Relaxed point defects in AgLiInScO4 (P21/m)

Each is one defect in a periodic cell, named by the atoms that it adds and removes. Nearby atoms may have rearranged, and its site needn't be the most stable one. Unless it was free, the lattice is the bulk crystal's, which may come from another functional.

Cd in place of one In atom (Ag12CdIn11Li12O48Sc12, charge -1), loosely relaxed in r2SCAN:
96
Lattice="5.5238 -9.5484 0.0298 5.5238 9.5484 0.0298 0.0397 0 11.2447" pbc="T T T"
Ag 4.145 -7.161 0.026
Ag 6.899 -5.572 0.042
Ag 4.15 -3.977 0.025
Ag 6.907 -2.389 0.049
Ag 6.903 0.794 0.044
Ag 6.905 3.976 0.049
Ag 4.148 5.565 0.027
Ag 6.901 7.16 0.038
Ag 9.672 -0.8 0.054
O 1.21 0.791 2.037
O 4.168 -7.156 2.105
O 6.867 -5.563 2.115
O 4.178 -3.983 2.104
O 6.888 -2.397 2.126
O 4.249 -0.905 2.051
O 9.694 -0.808 2.131
O 6.885 0.793 2.116
O 4.249 2.488 2.052
O 6.889 3.979 2.124
O 4.178 5.567 2.105
O 6.868 7.146 2.11
Cd 3.221 0.792 3.144
Sc 6.014 -7.171 3.187
Sc 5.993 -3.977 3.183
In 3.221 -2.379 3.202
In 8.753 -2.392 3.232
Sc 0.489 -0.795 3.152
Sc 5.982 -0.785 3.185
In 8.758 0.79 3.227
Sc 5.981 2.37 3.188
In 3.224 3.963 3.205
In 8.75 3.978 3.234
Sc 5.994 5.559 3.184
O 5.116 -5.556 4.342
O 5.137 3.977 4.35
O 5.118 7.141 4.341
O 5.13 -8.759 4.351
O 7.777 -3.975 4.383
O 5.133 -2.391 4.35
O 2.195 -0.883 4.388
O 7.802 -0.804 4.385
O 5.24 0.79 4.379
O 7.802 2.386 4.385
O 2.194 2.469 4.387
O 7.778 5.562 4.383
Li 1.368 0.773 5.546
Li 4.238 -7.162 5.649
Li 6.851 -5.575 5.601
Li 6.862 -2.38 5.616
Li 4.226 -0.754 5.616
Li 6.885 0.79 5.608
Li 4.229 2.33 5.634
Li 6.863 3.967 5.617
Li 6.854 7.161 5.598
Li 4.232 -3.968 5.652
Li 9.764 -0.794 5.676
Li 4.227 5.568 5.657
O 3.307 -5.572 6.939
O 3.312 -2.397 6.94
O 3.315 0.796 6.914
O 3.31 3.984 6.941
O 5.947 -7.158 6.979
O 5.957 -3.979 6.981
O 8.834 -2.391 6.968
O 5.966 -0.802 6.981
O 8.832 0.794 6.968
O 5.962 2.389 6.979
O 5.957 5.567 6.98
O 5.952 8.751 6.976
Sc 5.097 -8.752 8.115
Sc 5.093 -5.572 8.122
In 2.339 -3.983 8.077
In 7.863 -3.979 8.108
Sc 5.095 -2.387 8.117
In 2.34 -0.796 8.055
In 7.866 -0.8 8.108
Sc 5.097 0.794 8.113
In 2.337 2.386 8.056
In 7.863 2.387 8.108
Sc 5.093 3.975 8.117
Sc 5.095 7.16 8.121
O 4.214 -7.164 9.19
O 6.911 -5.575 9.203
O 4.217 -3.979 9.189
O 6.911 -2.389 9.21
O 4.211 -0.792 9.171
O 9.741 -0.795 9.217
O 1.394 0.794 9.156
O 6.909 0.794 9.205
O 4.209 2.381 9.172
O 6.908 3.977 9.21
O 4.218 5.57 9.19
O 6.913 7.165 9.199
Ag 4.205 -0.827 11.245
Ag 1.38 0.794 11.233
Ag 4.204 2.414 11.247

Cd in place of one In atom (Ag12CdIn11Li12O48Sc12, charge +1), loosely relaxed in r2SCAN:
96
Lattice="5.5238 -9.5484 0.0298 5.5238 9.5484 0.0298 0.0397 0 11.2447" pbc="T T T"
Ag 6.949 -5.63 0.056
Ag 4.16 -4.028 0.057
Ag 9.632 -0.809 0.102
Ag 6.805 0.806 0.066
Ag 6.911 3.994 0.102
Ag 4.159 5.601 0.071
Ag 6.895 7.166 0.104
O 4.319 2.588 1.915
O 4.282 -1.061 1.957
O 1.089 0.732 1.969
O 4.179 -4.076 2.144
O 6.937 -2.567 2.09
O 9.546 2.349 2.089
O 4.21 5.584 2.149
O 6.938 -5.74 2.179
O 9.641 -0.851 2.194
O 6.72 0.76 2.194
O 6.873 3.993 2.182
O 6.878 7.161 2.168
Cd 3.205 0.752 2.355
Sc 5.789 -7.25 2.984
Sc 6.042 -1.028 2.968
Sc 5.987 -4.106 3.199
In 3.225 -2.417 3.231
Sc 0.483 -0.815 3.244
In 8.679 0.723 3.23
Sc 5.944 2.444 3.185
In 3.296 3.945 3.189
Sc 6.009 5.589 3.227
In 8.757 -2.45 3.325
In 8.709 3.943 3.309
O 5.126 -8.723 4.317
O 5.156 -5.697 4.317
O 5.169 -2.421 4.273
O 7.768 -4.117 4.378
O 2.24 -0.866 4.359
O 7.664 -0.841 4.362
O 4.427 1.306 4.372
O 3.079 2.027 4.394
O 7.727 2.292 4.38
O 5.174 4.049 4.382
O 7.818 5.545 4.449
O 5.107 7.159 4.412
Li 3.844 -0.552 5.518
Li 1.73 0.708 5.526
Li 4.447 -7.202 5.627
Li 6.657 -2.143 5.623
Li 6.676 -5.278 5.717
Li 3.985 -3.924 5.748
Li 7.278 0.779 5.738
Li 4.383 2.749 5.715
Li 6.875 4.043 5.738
Li 4.305 5.6 5.749
Li 6.908 7.17 5.721
Li 9.861 -0.945 5.797
O 5.961 -7.093 6.948
O 3.258 -2.398 6.942
O 6.006 -0.772 6.937
O 3.242 0.754 6.93
O 3.343 4.029 6.938
O 3.279 -5.523 6.964
O 5.938 -3.959 6.961
O 8.872 -2.359 7.01
O 8.818 0.799 6.952
O 5.977 2.459 6.974
O 5.963 5.591 7.047
O 5.946 8.725 7.006
Sc 5.103 0.812 8.018
In 2.328 2.424 8.021
Sc 5.098 -8.736 8.071
In 7.863 -3.953 8.105
Sc 5.083 -2.361 8.073
In 2.323 -0.797 8.124
In 7.861 2.412 8.125
Sc 5.083 -5.536 8.157
In 2.333 -3.96 8.172
In 7.873 -0.776 8.169
Sc 5.102 4.014 8.2
Sc 5.093 7.179 8.212
O 4.236 -0.766 9.116
O 1.368 0.84 9.123
O 4.195 2.369 9.102
O 4.217 -7.152 9.162
O 6.915 -5.547 9.207
O 4.233 -3.935 9.219
O 6.89 -2.375 9.192
O 6.882 0.824 9.209
O 4.194 5.587 9.242
O 9.746 -0.741 9.26
O 6.913 3.983 9.273
O 6.915 7.188 9.282
Ag 4.275 -0.956 11.146
Ag 4.25 2.512 11.13
Ag 1.229 0.791 11.16
Ag 6.986 -2.48 11.256
Ag 9.618 2.384 11.252
